Relaxed structures: Pnnm PtGe2(110) on R-3m B6P(10-11)

2 cells of PtGe2(110) on 2 of B6P(10-11), with [001] along [1-210]; the film is strained by +1.6% and +1.5% in the plane and −0.8% along its normal. The learned potential PET-MAD placed the film on the substrate, for up to three pairs of terminations. DFT then relaxed up to 6 Å on each side of the interface, with the rest of the substrate held and the rest of the film rigid, and the same atoms of each slab alone.

The interface (96 B, 24 Ge, 16 P and 12 Pt atoms), relaxed in r2SCAN+rVV10:
148
Lattice="-3.4073 4.905 0 -7.0609 -4.905 0 0 0 44.8" pbc="T T F"
P -6.013 -0.545 7.198
P -4.186 4.36 7.198
B -8.741 -2.436 7.987
B -3.507 -2.436 7.987
B -8.269 1.526 8.044
B -3.035 1.526 8.044
B -5.042 -1.701 8.396
B -6.76 0.77 8.395
B -1.526 0.77 8.395
B -3.215 3.204 8.396
B -5.945 -2.987 9.341
B -7.638 -2.868 9.269
B -8.76 -1.252 9.269
B -3.526 -1.252 9.269
B -8.285 0.376 9.342
B -3.051 0.376 9.342
B -4.118 1.918 9.341
B -5.811 2.037 9.269
B -4.987 -1.753 10.176
B -6.792 0.843 10.174
B -1.558 0.843 10.174
B -3.161 3.152 10.176
B -8.653 -2.376 10.638
B -3.419 -2.375 10.638
B -4.878 -3.388 10.823
B -3.051 1.517 10.823
P -5.971 -0.512 11.228
P -0.737 -0.512 11.228
P -7.657 -1.683 12.115
P -2.422 -1.683 12.115
B -5.337 -3.707 12.487
B -3.51 1.198 12.487
B -6.808 -4.729 12.694
B -4.981 0.176 12.694
B -6.832 -3.048 13.162
B -8.648 -0.434 13.162
B -3.414 -0.434 13.162
B -5.005 1.857 13.162
B -5.337 -2.566 13.974
B -7.674 0.799 13.974
B -2.44 0.799 13.974
B -3.51 2.339 13.974
B -4.885 -0.899 14.096
B -5.955 0.641 14.096
B -0.721 0.641 14.096
B -3.058 4.006 14.096
B -6.808 -3.031 14.908
B -8.624 -0.417 14.908
B -3.39 -0.417 14.908
B -4.981 1.874 14.908
B -5.241 -3.641 15.375
B -3.414 1.264 15.375
B -6.712 -4.663 15.583
B -4.885 0.242 15.583
P -7.799 -1.782 15.955
P -2.565 -1.782 15.955
P -4.249 -2.952 16.853
P -2.422 1.953 16.853
B -5.337 -0.071 17.225
B -0.103 -0.071 17.225
B -6.808 -1.093 17.433
B -1.574 -1.093 17.433
B -5.241 -1.703 17.9
B -6.832 0.588 17.9
B -1.598 0.588 17.9
B -3.414 3.202 17.9
B -7.163 -3.835 18.712
B -9.501 -0.47 18.712
B -4.267 -0.47 18.712
B -5.337 1.07 18.712
B -6.712 -2.168 18.834
B -7.782 -0.628 18.834
B -2.548 -0.628 18.834
B -4.885 2.737 18.834
B -5.216 -1.686 19.645
B -6.808 0.605 19.645
B -1.574 0.605 19.645
B -3.39 3.219 19.645
B -5.241 -0.005 20.113
B -0.007 -0.005 20.113
B -6.712 -1.027 20.321
B -1.478 -1.027 20.321
P -4.404 -3.057 20.669
P -2.548 1.865 20.706
P -6.099 -4.221 21.623
P -4.22 0.688 21.558
B -7.196 -1.352 21.999
B -5.306 3.577 21.954
B -6.781 2.553 22.083
B -8.661 -2.372 22.244
B -3.387 -0.675 22.586
B -5.216 1.94 22.568
B -7.088 -2.979 22.713
B -8.694 -0.677 22.694
B -4.387 -1.891 23.443
B -6.701 1.436 23.437
B -6.12 -1.728 23.471
B -7.186 -0.207 23.454
B -1.902 -0.22 23.51
B -4.273 3.176 23.474
B -2.572 3.025 23.65
B -1.487 1.462 23.671
B -3.397 -0.705 24.3
B -5.209 1.912 24.279
B -7.053 -2.936 24.499
B -8.675 -0.607 24.476
B -6.758 2.554 24.788
B -7.118 -1.248 24.912
B -5.295 3.511 24.904
B -8.576 -2.245 25.137
P -4.301 0.588 25.302
P -6.133 -4.188 25.661
Ge -4.378 -2.89 26.385
Ge -6.022 -0.401 26.38
Ge -4.56 3.088 26.937
Ge -2.807 0.442 27.167
Pt -1.975 2.62 27.605
Pt -7.082 -4.663 27.895
Pt -6.232 1.355 28.117
Pt -4.565 -1.171 28.184
Ge -6.688 -2.387 28.791
Ge -8.186 -0.07 28.825
Ge -2.955 -1.864 29.968
Ge -4.698 0.601 29.954
Ge -2.675 2.061 30.138
Ge -0.935 -0.39 30.155
Ge -6.386 -2.336 31.288
Ge -8.09 0.1 31.311
Pt -3.958 -2.486 32.148
Pt -5.661 -0.033 32.148
Pt -1.277 1.193 32.149
Pt -2.981 3.645 32.149
Ge -3.248 -0.177 32.9
Ge -4.952 2.276 32.9
Ge -6.889 -4.523 34.079
Ge -8.593 -2.071 34.079
Ge -4.847 -3.113 34.413
Ge -6.551 -0.661 34.413
Ge -3.143 -0.109 35.381
Ge -4.846 2.343 35.381
Pt -5.13 -1.488 36.308
Pt -0.787 -0.29 36.305
Pt -6.834 0.964 36.308
Pt -2.49 2.163 36.305
Ge -7.098 -2.858 36.946
Ge -8.802 -0.406 36.946
Ge -2.794 -1.695 37.687
Ge -4.498 0.757 37.687

The strained slab of Pnnm PtGe2(110) alone (24 Ge and 12 Pt atoms), relaxed in r2SCAN+rVV10:
36
Lattice="-3.4073 4.905 0 -7.0609 -4.905 0 0 0 25.6" pbc="T T F"
Ge -5.089 -3.243 7.333
Ge -6.793 -0.79 7.332
Ge -2.504 0.371 7.985
Ge -4.208 2.824 7.985
Pt -7.095 -4.636 8.624
Pt -8.799 -2.183 8.624
Pt -4.483 -1.003 8.628
Pt -6.186 1.449 8.629
Ge -6.449 -2.369 9.582
Ge -8.153 0.084 9.582
Ge -3.039 -1.818 10.536
Ge -4.742 0.635 10.536
Ge -1.006 -0.406 10.87
Ge -2.709 2.046 10.87
Ge -6.366 -2.311 12.049
Ge -8.07 0.141 12.049
Pt -3.949 -2.449 12.803
Pt -5.652 0.003 12.803
Pt -1.268 1.23 12.803
Pt -2.972 3.682 12.803
Ge -3.239 -0.14 13.555
Ge -4.943 2.312 13.555
Ge -6.88 -4.486 14.734
Ge -8.584 -2.034 14.734
Ge -4.838 -3.076 15.067
Ge -6.542 -0.624 15.067
Ge -3.134 -0.073 16.036
Ge -4.838 2.38 16.036
Pt -5.121 -1.451 16.962
Pt -0.778 -0.253 16.959
Pt -6.825 1.001 16.962
Pt -2.481 2.2 16.959
Ge -7.089 -2.821 17.601
Ge -8.793 -0.369 17.601
Ge -2.785 -1.658 18.341
Ge -4.489 0.794 18.341
